Relaxed structures from a DFT study of the Σ3 (110)/(114)[1-10] asymmetric tilt grain boundary in fcc Cu

They can include metastable forms and reference structures, such as a clean host or a free molecule. Learned potentials proposed many of the starting structures, and made any amorphous part.

One form of the boundary (Cu60), relaxed in r2SCAN:
60
Lattice="2.5284 0 0 0 10.727 0.0084 0 3.7475 25.5238" pbc="T T T"
Cu 0.632 6.227 0.634
Cu 0.632 9.816 0.605
Cu 0.632 2.731 0.661
Cu 1.896 0.94 1.884
Cu 1.896 7.984 1.854
Cu 1.896 4.49 1.951
Cu 0.632 9.804 3.058
Cu 0.632 2.774 3.226
Cu 0.632 6.192 3.237
Cu 1.896 0.838 4.332
Cu 1.896 8.002 4.317
Cu 1.896 4.618 4.757
Cu 0.632 9.687 5.533
Cu 0.632 2.555 5.651
Cu 0.632 6.758 6.029
Cu 1.896 11.346 6.795
Cu 0.632 4.539 7.038
Cu 1.896 8.669 7.399
Cu 0.632 2.27 8.079
Cu 1.896 6.359 8.254
Cu 0.632 10.484 8.757
Cu 1.896 4.046 9.202
Cu 0.632 8.138 9.559
Cu 1.896 1.555 10.077
Cu 0.632 5.804 10.423
Cu 1.896 9.911 10.877
Cu 0.632 3.382 11.268
Cu 1.896 7.558 11.704
Cu 0.632 11.703 12.159
Cu 1.896 5.172 12.524
Cu 0.632 9.323 12.996
Cu 1.896 2.792 13.362
Cu 0.632 6.937 13.817
Cu 1.896 11.112 14.253
Cu 0.632 4.584 14.644
Cu 1.896 8.69 15.098
Cu 0.632 12.94 15.443
Cu 1.896 6.356 15.962
Cu 0.632 10.449 16.319
Cu 1.896 4.01 16.764
Cu 0.632 8.136 17.267
Cu 1.896 12.225 17.441
Cu 0.632 5.825 18.122
Cu 1.896 9.956 18.483
Cu 0.632 3.148 18.726
Cu 1.896 7.737 19.492
Cu 1.896 11.94 19.87
Cu 1.896 4.808 19.988
Cu 0.632 9.877 20.764
Cu 0.632 6.493 21.204
Cu 0.632 13.657 21.188
Cu 1.896 8.302 22.284
Cu 1.896 11.72 22.295
Cu 1.896 4.69 22.463
Cu 0.632 10.004 23.57
Cu 0.632 13.555 23.637
Cu 0.632 6.51 23.666
Cu 1.896 4.678 24.916
Cu 1.896 8.267 24.887
Cu 1.896 11.764 24.86
